Relaxed structures from a DFT study of these cases:
- tricarbonyl(trimethylenemethane)ruthenium adsorbed on a full inhibitor layer of ethanol (bound by EtOH → C2H5O* + ½ H2; 6.7 per nm²) on bare W(110)
- the reaction Ru(tmm)(CO)3 → C7H5O3Ru* + H* (by C-H scission; Ru(tmm)(CO)3 = tricarbonyl(trimethylenemethane)ruthenium) at a full inhibitor layer of ethanol (bound by EtOH → C2H5O* + ½ H2; 6.7 per nm²) on bare W(110)
- the reaction [C2H5O]* + Ru(tmm)(CO)3 → [C2H5O]Ru(tmm)(CO)2* + CO (Ru(tmm)(CO)3 = tricarbonyl(trimethylenemethane)ruthenium) at a full inhibitor layer of ethanol (bound by EtOH → C2H5O* + ½ H2; 6.7 per nm²) on bare W(110)
- tricarbonyl(trimethylenemethane)ruthenium adsorbed on a full inhibitor layer of ethanol (bound by EtOH → C2H5O* + ½ H2; 6.7 per nm²), less one molecule per cell, on bare W(110)
- the reaction Ru(tmm)(CO)3 → C7H5O3Ru* + H* (by C-H scission; Ru(tmm)(CO)3 = tricarbonyl(trimethylenemethane)ruthenium) at a full inhibitor layer of ethanol (bound by EtOH → C2H5O* + ½ H2; 6.7 per nm²), less one molecule per cell, on bare W(110)
- the reaction Ru(tmm)(CO)3 → Ru(tmm)(CO)3* (between the inhibitors; Ru(tmm)(CO)3 = tricarbonyl(trimethylenemethane)ruthenium) at a full inhibitor layer of ethanol (bound by EtOH → C2H5O* + ½ H2; 6.7 per nm²), less one molecule per cell, on bare W(110)
- the reaction [C2H5O]* + Ru(tmm)(CO)3 → [C2H5O]Ru(tmm)(CO)2* + CO (Ru(tmm)(CO)3 = tricarbonyl(trimethylenemethane)ruthenium) at a full inhibitor layer of ethanol (bound by EtOH → C2H5O* + ½ H2; 6.7 per nm²), less one molecule per cell, on bare W(110)

They can include metastable forms and reference structures, such as a clean host or a free molecule. Learned potentials proposed many of the starting structures, and made any amorphous part.

A slab (C20H50O10W84), relaxed in r2SCAN+rVV10 with the first 42 atoms held:
164
Lattice="12.9382 0 0 -5.9863 11.47 0 0 0 25" pbc="T T F"
W 3.862 0.273 6
W 11.586 0.819 6
W 6.373 1.365 6
W 1.159 1.912 6
W 8.883 2.458 6
W 3.669 3.004 6
W -1.545 3.55 6
W 6.179 4.096 6
W 0.965 4.643 6
W 8.69 5.189 6
W 3.476 5.735 6
W -1.738 6.281 6
W 5.986 6.827 6
W 0.772 7.374 6
W 8.497 7.92 6
W 3.283 8.466 6
W -1.931 9.012 6
W 5.793 9.558 6
W 0.579 10.104 6
W -4.635 10.651 6
W 3.09 11.197 6
W 0 0 8.235
W 7.724 0.546 8.235
W 2.51 1.092 8.235
W 10.235 1.639 8.235
W 5.021 2.185 8.235
W -0.193 2.731 8.235
W 7.531 3.277 8.235
W 2.317 3.823 8.235
W 10.042 4.37 8.235
W 4.828 4.916 8.235
W -0.386 5.462 8.235
W 7.338 6.008 8.235
W 2.124 6.554 8.235
W -3.09 7.101 8.235
W 4.635 7.647 8.235
W -0.579 8.193 8.235
W 7.145 8.739 8.235
W 1.931 9.285 8.235
W -3.283 9.832 8.235
W 4.441 10.378 8.235
W -0.772 10.924 8.235
W 8.891 2.482 10.438
W 3.274 8.454 10.444
W 3.86 0.269 10.494
W 11.581 0.82 10.475
W 6.379 1.378 10.466
W 1.16 1.893 10.478
W 3.674 3 10.496
W -1.53 3.579 10.471
W 6.196 4.109 10.459
W 0.977 4.648 10.459
W 8.7 5.203 10.472
W 3.491 5.741 10.495
W -1.733 6.304 10.464
W 5.993 6.837 10.482
W 0.758 7.362 10.481
W 8.497 7.921 10.488
W -1.934 9.016 10.489
W 5.78 9.544 10.518
W 0.57 10.098 10.454
W -4.644 10.648 10.496
W 3.083 11.197 10.455
W 7.748 0.584 12.534
W -0.207 2.77 12.533
W 10.231 1.698 12.632
W 10.092 4.406 12.564
W 4.825 4.904 12.618
W 2.188 6.501 12.573
W -0.504 8.185 12.626
W 4.304 10.341 12.57
W 2.398 1.031 12.676
W 5.118 2.213 12.652
W 7.523 3.296 12.681
W 2.335 3.736 12.695
W 7.356 6.049 12.67
W -3.087 7.107 12.681
W 7.108 8.703 12.669
W 1.909 9.337 12.652
W -3.197 9.854 12.655
W -0.815 10.971 12.676
W 0.018 -0.001 12.799
W -0.364 5.471 12.862
W 4.657 7.709 12.892
O 10.987 0.237 14.023
O 3.13 5.159 14.071
O 5.048 0.872 14.313
O 7.367 4.659 14.342
O -3.002 8.364 14.337
O 0.785 8.856 14.337
O 2.38 2.352 14.369
O 7.054 10.011 14.381
O -0.234 5.273 14.795
O 4.599 7.7 14.817
H 9.312 4.689 15.019
H 0.635 1.504 15.077
H 6.79 0.198 15.17
H -1.268 7.657 15.188
H -4.08 10.552 15.24
H 2.402 8.004 15.291
C 5.996 0.925 15.387
H 6.446 1.923 15.41
C 1.352 2.292 15.363
H 0.801 3.241 15.352
C 8.297 4.898 15.394
C 1.324 8.111 15.448
C -2.04 8.408 15.396
H -1.555 9.388 15.384
C 10.825 0.224 15.454
H 8.953 1.278 15.452
H 5.267 4.579 15.49
C 3.178 5.088 15.514
H 0.877 7.114 15.458
C -4.98 9.972 15.498
H 2.825 10.984 15.481
H 8.264 5.968 15.638
H 8.263 8.935 15.604
H 4.191 3.196 15.668
H -1.498 3.971 15.738
H 6.38 8.092 15.736
H 11.425 1.055 15.841
H 2.213 4.705 15.85
H -1.984 5.663 15.79
H 5.251 10.751 15.796
C 9.386 0.361 15.862
C -1.114 4.999 15.854
H 3.283 6.114 15.86
H 5.799 6.448 15.923
C 5.48 7.496 15.897
C 4.34 4.235 15.956
H 8.074 2.993 16.374
C 8.01 4.055 16.615
C 5.337 0.606 16.711
H 2.445 1.055 16.744
C 1.901 2 16.742
H -3.325 7.265 16.714
H 1.528 9.829 16.743
H -1.178 11.122 16.663
H 0.143 0.037 16.782
C -2.649 8.121 16.76
C 1.078 8.836 16.755
C 7.392 10.464 16.813
H 9.316 0.385 16.954
H 4.627 1.383 16.991
H 4.457 4.299 17.043
H 7.019 4.261 17.023
H 0.016 8.95 16.97
H 2.57 2.787 17.089
H 6.546 9.865 17.148
C -0.432 5.161 17.2
C 4.815 7.884 17.207
H 4.439 8.91 17.157
H -3.197 8.972 17.162
H 0.409 4.474 17.306
H -0.059 6.179 17.329
H 8.752 4.273 17.39
H 3.971 7.233 17.441
H 6.099 0.537 17.492
H 1.076 1.924 17.455
H -1.854 7.876 17.468
H 1.532 8.272 17.575
H -4.761 10.375 17.569
H -1.143 4.954 18.005
H 5.532 7.815 18.029

A slab (C27H56O13RuW84, net moment 1 μB), relaxed in r2SCAN+rVV10 with the first 42 atoms held:
181
Lattice="12.9382 0 0 -5.9863 11.47 0 0 0 30" pbc="T T F"
W 3.862 0.273 6
W 11.586 0.819 6
W 6.373 1.365 6
W 1.159 1.912 6
W 8.883 2.458 6
W 3.669 3.004 6
W -1.545 3.55 6
W 6.179 4.096 6
W 0.965 4.643 6
W 8.69 5.189 6
W 3.476 5.735 6
W -1.738 6.281 6
W 5.986 6.827 6
W 0.772 7.374 6
W 8.497 7.92 6
W 3.283 8.466 6
W -1.931 9.012 6
W 5.793 9.558 6
W 0.579 10.104 6
W -4.635 10.651 6
W 3.09 11.197 6
W 0 0 8.235
W 7.724 0.546 8.235
W 2.51 1.092 8.235
W 10.235 1.639 8.235
W 5.021 2.185 8.235
W -0.193 2.731 8.235
W 7.531 3.277 8.235
W 2.317 3.823 8.235
W 10.042 4.37 8.235
W 4.828 4.916 8.235
W -0.386 5.462 8.235
W 7.338 6.008 8.235
W 2.124 6.554 8.235
W -3.09 7.101 8.235
W 4.635 7.647 8.235
W -0.579 8.193 8.235
W 7.145 8.739 8.235
W 1.931 9.285 8.235
W -3.283 9.832 8.235
W 4.441 10.378 8.235
W -0.772 10.924 8.235
W 3.272 8.452 10.421
W 0.566 10.106 10.446
W 3.077 11.215 10.438
W 3.862 0.271 10.487
W 11.583 0.83 10.48
W 6.378 1.387 10.47
W 1.163 1.89 10.475
W 8.89 2.51 10.464
W 3.672 3.002 10.5
W -1.54 3.564 10.487
W 6.197 4.113 10.466
W 0.965 4.637 10.467
W 8.698 5.213 10.486
W 3.49 5.737 10.49
W -1.737 6.28 10.494
W 5.987 6.83 10.463
W 0.759 7.362 10.469
W 8.502 7.918 10.489
W -1.933 9.01 10.486
W 5.786 9.542 10.494
W -4.639 10.649 10.489
W 7.743 0.606 12.529
W 4.309 10.329 12.497
W -0.232 2.779 12.584
W 4.84 4.906 12.623
W 2.207 6.523 12.557
W -0.496 8.168 12.627
W 7.108 8.684 12.634
W 1.907 9.346 12.612
W -3.186 9.855 12.645
W 2.419 1.028 12.665
W 10.208 1.66 12.715
W 5.116 2.211 12.66
W 7.523 3.313 12.689
W 2.32 3.722 12.698
W 10.121 4.382 12.707
W 7.329 6.055 12.665
W -3.023 7.098 12.733
W -0.821 10.971 12.678
W 0.03 0.003 12.766
W -0.27 5.511 12.854
W 4.659 7.718 12.853
O 10.997 0.105 13.987
O 3.13 5.159 14.037
H -2.879 5.725 13.998
O 5.077 0.879 14.318
O 2.501 2.329 14.347
C 10.968 2.939 14.291
O -3.116 8.529 14.33
O 0.788 8.866 14.305
O 7.097 10.016 14.311
H -0.829 3.066 14.442
O 7.264 4.851 14.401
O 0.059 5.373 14.768
O 4.554 7.841 14.773
H 2.991 10.143 14.931
H 6.917 0.399 15.086
H 0.772 1.534 15.142
H -1.274 8.624 15.247
H -4.126 10.678 15.213
H 2.516 8.329 15.3
C 6.058 1.033 15.353
H 6.398 2.074 15.356
C 1.555 2.256 15.422
H 8.44 2.348 15.385
H 5.286 4.612 15.442
H 1.228 7.152 15.373
C 1.439 8.218 15.422
C 4.786 11.192 15.362
H 1.067 3.232 15.499
H 9.004 4.995 15.501
C 3.2 5.111 15.484
C 7.98 5.361 15.55
H 8.03 6.451 15.455
C -2.321 8.817 15.486
C -4.999 10.069 15.477
H 5.389 10.309 15.52
H 8.717 0.296 15.607
H 4.218 3.226 15.631
H -4.675 9.051 15.633
C 3.355 10.88 15.648
C 10.5 2.943 15.668
H -0.769 6.957 15.749
H 6.349 8.164 15.705
H -2.384 9.892 15.683
H 2.244 4.735 15.837
H 3.31 6.144 15.808
H 5.741 6.525 15.764
C 5.442 7.568 15.837
C 4.365 4.266 15.915
C -0.603 5.894 15.902
H 11.145 0.537 15.989
H -1.589 5.429 15.961
C 9.2 2.65 16.097
H -2.91 6.979 16.458
H 2.692 0.9 16.648
H 3.283 10.451 16.646
H 0.06 0.149 16.712
C 5.523 0.658 16.713
C 2.174 1.856 16.74
H -0.508 3.019 16.653
C -2.767 8.029 16.708
C 1.012 8.847 16.729
H 1.086 9.931 16.661
H -0.905 11.13 16.707
C -1.569 3.132 16.836
C 7.353 10.59 16.769
H 8.833 3.209 16.95
H 7.021 3.953 16.907
C 7.369 4.986 16.893
H 4.775 1.372 17.05
H 4.494 4.332 16.999
H -0.009 8.593 17.012
H 2.877 2.6 17.108
H -3.694 8.406 17.138
H 6.534 5.616 17.184
C 0.174 5.687 17.192
H 1.083 6.285 17.22
C 4.824 7.856 17.192
H 6.541 9.977 17.16
H 0.452 4.646 17.342
H 4.511 8.897 17.276
H 6.342 0.661 17.436
H -1.766 4.042 17.393
H 3.953 7.227 17.391
H 1.388 1.746 17.49
H -2.003 8.091 17.487
H 1.673 8.524 17.537
H -4.778 10.562 17.507
H 8.139 5.095 17.664
Ru 10.205 1.72 18.013
H -0.446 5.988 18.041
H 5.558 7.666 17.979
C 8.951 0.413 18.639
C 11.681 0.989 18.911
O 2.231 11.101 19.058
C 9.771 2.94 19.404
O 12.577 0.59 19.517
O 9.638 3.54 20.379

A slab (C27H56O13RuW84), relaxed in r2SCAN+rVV10 with the first 42 atoms held:
181
Lattice="12.9382 0 0 -5.9863 11.47 0 0 0 30" pbc="T T F"
W 3.862 0.273 6
W 11.586 0.819 6
W 6.373 1.365 6
W 1.159 1.912 6
W 8.883 2.458 6
W 3.669 3.004 6
W -1.545 3.55 6
W 6.179 4.096 6
W 0.965 4.643 6
W 8.69 5.189 6
W 3.476 5.735 6
W -1.738 6.281 6
W 5.986 6.827 6
W 0.772 7.374 6
W 8.497 7.92 6
W 3.283 8.466 6
W -1.931 9.012 6
W 5.793 9.558 6
W 0.579 10.104 6
W -4.635 10.651 6
W 3.09 11.197 6
W 0 0 8.235
W 7.724 0.546 8.235
W 2.51 1.092 8.235
W 10.235 1.639 8.235
W 5.021 2.185 8.235
W -0.193 2.731 8.235
W 7.531 3.277 8.235
W 2.317 3.823 8.235
W 10.042 4.37 8.235
W 4.828 4.916 8.235
W -0.386 5.462 8.235
W 7.338 6.008 8.235
W 2.124 6.554 8.235
W -3.09 7.101 8.235
W 4.635 7.647 8.235
W -0.579 8.193 8.235
W 7.145 8.739 8.235
W 1.931 9.285 8.235
W -3.283 9.832 8.235
W 4.441 10.378 8.235
W -0.772 10.924 8.235
W 1.179 1.928 10.444
W 8.909 2.456 10.44
W -1.522 3.549 10.44
W 0.985 4.637 10.436
W 8.477 7.94 10.439
W -4.638 10.651 10.438
W 3.882 0.289 10.482
W 11.58 0.815 10.467
W 6.369 1.366 10.523
W 3.691 3.009 10.529
W 6.179 4.073 10.507
W 8.694 5.193 10.479
W 3.488 5.743 10.472
W -1.743 6.29 10.486
W 5.974 6.831 10.463
W 0.747 7.367 10.488
W 3.272 8.471 10.451
W -1.929 9.016 10.515
W 5.765 9.539 10.513
W 0.553 10.088 10.482
W 3.087 11.185 10.47
W 0.08 0.077 12.585
W 7.692 0.539 12.568
W 2.489 1.019 12.573
W -0.237 2.682 12.575
W 10.116 4.323 12.6
W 4.831 4.934 12.64
W 7.311 6.132 12.638
W 2.243 6.509 12.556
W 7.108 8.809 12.623
W 1.909 9.283 12.632
W 10.25 1.661 12.681
W 7.601 3.288 12.722
W 2.306 3.805 12.726
W -0.301 5.409 12.686
W -3.253 7.18 12.684
W -0.509 8.084 12.728
W -3.226 9.88 12.651
W 4.293 10.415 12.688
W 4.601 7.786 12.891
W -0.775 10.92 12.888
W 5.174 2.165 13.067
C -2.231 5.89 13.978
O 2.877 2.321 14.127
O 3.143 5.177 14.106
O 6.608 10.223 14.139
O 0.35 3.916 14.226
C 7.109 4.609 14.151
O 6.064 5.437 14.315
O -1.006 6.5 14.328
O -3.391 8.646 14.333
O 0.775 8.682 14.321
O 10.21 0.303 14.361
H 1.268 6.766 14.81
O 4.625 7.716 14.78
O -0.753 10.895 14.797
H 8.313 0.824 14.942
O 5.33 2.302 14.972
Ru 8.993 5.183 14.972
H 2.729 10.574 15.103
H -4.625 10.854 15.07
H 1.243 1.666 15.154
H -1.396 4.057 15.245
C 1.358 7.771 15.248
C 9.106 0.114 15.255
H 2.413 8.034 15.307
C 2.239 2.051 15.394
C -0.426 3.613 15.435
H -1.766 9.243 15.438
C 7.362 10.4 15.362
H -0.564 2.53 15.454
C 2.993 5.347 15.542
C -2.625 8.591 15.56
H 3.224 0.169 15.691
H 7.226 2.159 15.654
H 10.158 2.956 15.737
H 3.121 6.402 15.729
H -2.277 7.573 15.654
H 7.578 9.406 15.729
H 4.749 9.51 15.713
H 0.907 10.217 15.747
H 1.967 5.061 15.752
H 12.141 0.613 15.914
C 6.297 2.645 15.947
H 2.134 3.003 15.891
H 6.496 3.708 15.865
C 4.992 8.464 15.917
C 0.096 10.921 15.92
H 6.521 0.44 15.97
H 6.073 8.381 16.021
H 4.071 3.572 16.064
C 2.993 1.078 16.244
C 7.824 5.984 16.185
C 9.361 3.488 16.253
C 3.967 4.597 16.389
H 4.948 5.067 16.378
H -1.773 5.667 16.434
C 6.654 11.242 16.392
H 8.558 2.802 16.473
H 3.928 1.498 16.587
H -0.316 7.559 16.604
C 0.757 7.74 16.634
C 9.418 0.303 16.73
C 0.088 4.097 16.773
H 0.212 5.178 16.791
C -2.787 5.607 16.813
C -3.381 8.931 16.83
H 10.075 1.15 16.912
H -4.284 8.334 16.945
H -3.628 9.986 16.926
H 5.911 10.679 16.949
O 7.116 6.44 16.979
H 0.429 0.153 17.112
H 2.383 0.83 17.116
H 1.006 3.624 17.115
H 1.225 6.922 17.186
C 4.359 8.016 17.218
H 3.28 8.168 17.242
H 0.961 8.65 17.192
C -0.565 10.589 17.247
H 3.879 10.877 17.157
H 8.481 0.488 17.263
H -0.916 9.567 17.287
C 6.004 2.391 17.421
C 9.751 4.317 17.407
H 3.591 4.611 17.418
H -3.01 6.477 17.426
H 4.588 6.975 17.435
H -0.69 3.854 17.502
H -1.397 11.242 17.489
H 5.922 1.348 17.701
H -2.731 8.678 17.671
H 5.117 2.912 17.773
H 6.852 2.819 17.965
H 4.794 8.614 18.024
H 0.19 10.7 18.032
C 9.49 4.079 18.7
H 9.077 3.13 19.024
H 9.668 4.834 19.458

A slab (C25H51O12RuW84), relaxed in r2SCAN+rVV10 with the first 42 atoms held:
173
Lattice="12.9382 0 0 -5.9863 11.47 0 0 0 30" pbc="T T F"
W 3.862 0.273 6
W 11.586 0.819 6
W 6.373 1.365 6
W 1.159 1.912 6
W 8.883 2.458 6
W 3.669 3.004 6
W -1.545 3.55 6
W 6.179 4.096 6
W 0.965 4.643 6
W 8.69 5.189 6
W 3.476 5.735 6
W -1.738 6.281 6
W 5.986 6.827 6
W 0.772 7.374 6
W 8.497 7.92 6
W 3.283 8.466 6
W -1.931 9.012 6
W 5.793 9.558 6
W 0.579 10.104 6
W -4.635 10.651 6
W 3.09 11.197 6
W 0 0 8.235
W 7.724 0.546 8.235
W 2.51 1.092 8.235
W 10.235 1.639 8.235
W 5.021 2.185 8.235
W -0.193 2.731 8.235
W 7.531 3.277 8.235
W 2.317 3.823 8.235
W 10.042 4.37 8.235
W 4.828 4.916 8.235
W -0.386 5.462 8.235
W 7.338 6.008 8.235
W 2.124 6.554 8.235
W -3.09 7.101 8.235
W 4.635 7.647 8.235
W -0.579 8.193 8.235
W 7.145 8.739 8.235
W 1.931 9.285 8.235
W -3.283 9.832 8.235
W 4.441 10.378 8.235
W -0.772 10.924 8.235
W 3.285 8.479 10.443
W 3.864 0.283 10.488
W 11.586 0.815 10.468
W 6.379 1.385 10.472
W 1.16 1.919 10.47
W 8.886 2.47 10.456
W 3.672 3.022 10.492
W -1.539 3.548 10.467
W 6.186 4.096 10.483
W 0.968 4.661 10.468
W 8.697 5.185 10.473
W 3.494 5.763 10.478
W -1.726 6.309 10.477
W 5.997 6.832 10.457
W 0.78 7.388 10.468
W 8.507 7.919 10.493
W -1.921 9.023 10.501
W 5.772 9.531 10.506
W 0.564 10.094 10.477
W -4.642 10.652 10.474
W 3.09 11.197 10.473
W 7.756 0.607 12.543
W 2.457 1.064 12.598
W -0.214 2.675 12.604
W 10.108 4.355 12.571
W 4.815 4.966 12.568
W 2.178 6.578 12.557
W -3.071 7.031 12.647
W 7.14 8.633 12.589
W 4.349 10.353 12.624
W -0.812 11.018 12.636
W 0.082 0.058 12.673
W 10.293 1.664 12.677
W 7.505 3.29 12.709
W 2.359 3.924 12.719
W -0.308 5.493 12.659
W 7.412 6.022 12.688
W -0.538 8.14 12.742
W 1.897 9.355 12.665
W -3.191 9.895 12.704
W 5.086 2.251 12.754
W 4.655 7.709 12.903
O 3.186 2.383 14.045
O 0.446 3.986 14.123
O -2.359 8.423 14.115
O -5.166 9.945 14.084
O 10.838 0.175 14.228
O 5.337 0.765 14.354
O 7.343 4.662 14.363
O 0.709 8.891 14.377
O 4.618 7.64 14.828
H 7.185 0.064 14.954
H 1.653 7.169 15.042
H 9.223 4.772 15.221
C 6.4 0.763 15.304
H 6.837 1.764 15.346
H 5.274 5.768 15.379
H 3.197 11.328 15.395
C 10.249 0.067 15.53
C 3.138 2.208 15.477
C -0.022 3.767 15.471
H -1.106 3.933 15.455
C 8.163 4.92 15.494
C 1.175 8.081 15.453
C -2.208 8.574 15.543
H 6.322 9.523 15.469
C 7.397 9.721 15.454
H 3.459 1.186 15.676
H 0.143 2.71 15.703
H 8.043 5.981 15.743
H -1.544 6.543 15.694
H -1.277 9.126 15.689
H 10.058 2.189 15.774
H 2.095 2.309 15.78
H 5.062 3.099 15.828
C 4.729 6.632 15.793
H 7.898 8.806 15.786
H 3.05 9.056 15.759
H 0.356 0.345 15.892
H 3.721 4.229 15.863
H -3.028 9.2 15.9
H 3.713 6.288 16.041
H 0.309 7.753 16.035
H 4.706 10.672 16.036
C 4.025 3.223 16.146
C -2.188 7.236 16.241
C 10.438 1.331 16.336
H 0.454 5.711 16.255
H -3.185 6.803 16.287
C 2.149 8.83 16.326
C -5.174 10.911 16.304
H -4.093 11.066 16.323
H 7.944 3.007 16.472
H 1.743 4.523 16.462
C 0.662 4.665 16.469
H 11.488 1.508 16.571
H -0.527 10.809 16.621
C 5.919 0.328 16.672
C 7.783 4.065 16.682
H 1.703 9.751 16.704
H 6.467 7.386 16.82
H 6.737 4.216 16.954
C 5.43 7.138 17.038
H 5.195 1.035 17.077
H 3.964 3.124 17.233
H 2.424 8.21 17.184
H 9.884 1.253 17.275
H -1.807 7.346 17.259
H -5.532 10.77 17.328
H 6.766 0.278 17.363
H 4.934 8.033 17.422
H 8.405 4.338 17.54
H 0.29 4.436 17.471
H 5.419 6.373 17.819
O 8.384 8.097 18.415
O 2.816 1.081 18.536
O -0.037 9.013 18.762
C 3.015 0.074 19.042
C -3.838 8.796 18.97
C -1.038 9.374 19.184
Ru -2.681 9.914 20.001
H -4.957 9.642 21.703
C -4.133 10.343 21.653
H -4.392 11.39 21.748
H -3.31 7.81 21.824
C -2.522 8.551 21.771
C -1.78 10.846 21.83
H 4.001 0.434 21.928
H -1.518 8.193 21.958
H -0.758 10.539 22.018
C -2.836 9.913 22.074

A slab (C25H51O12RuW84), relaxed in r2SCAN+rVV10 with the first 42 atoms held:
173
Lattice="12.9382 0 0 -5.9863 11.47 0 0 0 30" pbc="T T F"
W 3.862 0.273 6
W 11.586 0.819 6
W 6.373 1.365 6
W 1.159 1.912 6
W 8.883 2.458 6
W 3.669 3.004 6
W -1.545 3.55 6
W 6.179 4.096 6
W 0.965 4.643 6
W 8.69 5.189 6
W 3.476 5.735 6
W -1.738 6.281 6
W 5.986 6.827 6
W 0.772 7.374 6
W 8.497 7.92 6
W 3.283 8.466 6
W -1.931 9.012 6
W 5.793 9.558 6
W 0.579 10.104 6
W -4.635 10.651 6
W 3.09 11.197 6
W 0 0 8.235
W 7.724 0.546 8.235
W 2.51 1.092 8.235
W 10.235 1.639 8.235
W 5.021 2.185 8.235
W -0.193 2.731 8.235
W 7.531 3.277 8.235
W 2.317 3.823 8.235
W 10.042 4.37 8.235
W 4.828 4.916 8.235
W -0.386 5.462 8.235
W 7.338 6.008 8.235
W 2.124 6.554 8.235
W -3.09 7.101 8.235
W 4.635 7.647 8.235
W -0.579 8.193 8.235
W 7.145 8.739 8.235
W 1.931 9.285 8.235
W -3.283 9.832 8.235
W 4.441 10.378 8.235
W -0.772 10.924 8.235
W 8.887 2.469 10.449
W 3.285 8.477 10.444
W 3.865 0.285 10.493
W 11.588 0.814 10.467
W 6.378 1.383 10.467
W 1.16 1.917 10.473
W 3.669 3.024 10.491
W -1.538 3.549 10.465
W 6.187 4.098 10.479
W 0.966 4.662 10.464
W 8.697 5.186 10.477
W 3.493 5.765 10.472
W -1.726 6.31 10.474
W 5.997 6.83 10.464
W 0.78 7.389 10.468
W 8.506 7.916 10.499
W -1.921 9.026 10.505
W 5.773 9.529 10.509
W 0.564 10.095 10.479
W -4.641 10.653 10.476
W 3.09 11.194 10.472
W 7.76 0.608 12.541
W 2.456 1.075 12.607
W -0.213 2.68 12.608
W 10.114 4.357 12.562
W 4.829 4.976 12.557
W 2.18 6.578 12.556
W 7.138 8.622 12.596
W 4.347 10.347 12.622
W -0.806 11.03 12.649
W 0.076 0.063 12.679
W 10.299 1.656 12.667
W 5.088 2.255 12.747
W 7.497 3.287 12.695
W 2.357 3.93 12.7
W -0.309 5.496 12.659
W 7.43 6.013 12.715
W -3.066 7.038 12.652
W -0.541 8.139 12.74
W 1.896 9.358 12.669
W -3.197 9.907 12.701
W 4.655 7.702 12.91
O 3.188 2.426 14.037
O 0.427 3.994 14.133
O -2.356 8.446 14.107
O -5.16 9.946 14.075
O 10.873 0.156 14.219
O 5.324 0.804 14.366
O 7.474 4.524 14.394
O 0.689 8.894 14.367
O 4.608 7.614 14.842
H 7.175 0.159 15.016
H 1.664 7.202 15.076
H 9.365 4.827 15.184
C 6.363 0.835 15.343
H 6.776 1.849 15.399
H -1.144 3.916 15.44
C 8.412 4.333 15.449
H 5.395 5.793 15.405
H 3.216 11.389 15.378
C 10.281 0.035 15.521
C 3.149 2.341 15.476
H 8.614 3.26 15.521
C -0.057 3.78 15.474
C 1.139 8.097 15.461
C -2.257 8.573 15.542
H 6.355 9.615 15.509
C 7.434 9.787 15.461
H 3.496 1.342 15.735
H 0.133 2.732 15.726
C 5.378 6.841 15.734
H 6.422 7.18 15.684
H -1.279 9.012 15.748
H 0.473 0.432 15.775
H 2.105 2.434 15.777
H 5.053 3.304 15.785
H 3.68 4.404 15.765
H -1.758 6.502 15.776
H 7.926 8.88 15.821
H 2.991 9.086 15.843
H 10.303 2.151 15.851
H -3.015 9.29 15.865
H -3.462 6.876 16.038
H 0.261 7.743 16.011
H 4.664 10.583 15.984
C 4.009 3.415 16.093
H 0.327 5.746 16.247
C -2.446 7.235 16.204
C -5.095 11.009 16.245
H -4.009 11.127 16.258
C 10.571 1.239 16.387
C 2.052 8.89 16.36
H 1.67 4.624 16.464
C 0.584 4.713 16.469
H -0.618 10.884 16.618
C 5.847 0.391 16.696
H 11.623 1.301 16.664
H 1.581 9.829 16.652
C 7.884 4.839 16.774
H 7.699 5.912 16.757
H 6.948 4.335 17.029
H 5.129 1.107 17.098
C 4.841 6.947 17.146
H 3.946 3.364 17.183
H 3.819 6.567 17.197
H 9.976 1.183 17.303
H -2.267 7.305 17.28
H 2.268 8.321 17.266
H -5.461 10.943 17.272
H 6.677 0.314 17.404
H 0.221 4.474 17.472
H 4.837 7.987 17.482
H 8.615 4.63 17.562
H 5.463 6.365 17.83
O 7.99 8.265 18.359
O 2.777 1.156 18.552
O -0.337 8.899 18.602
C -4.162 8.898 18.899
C 2.901 0.118 19.018
C -1.31 9.296 19.055
Ru -2.901 9.911 19.922
C -2.801 8.489 21.65
C -4.286 10.39 21.617
H -3.636 7.802 21.7
H 7.783 9.746 21.665
H -4.47 11.449 21.746
H -1.82 8.058 21.806
C -1.901 10.726 21.755
H 3.955 0.322 21.887
H -0.9 10.345 21.912
C -3.014 9.86 21.997
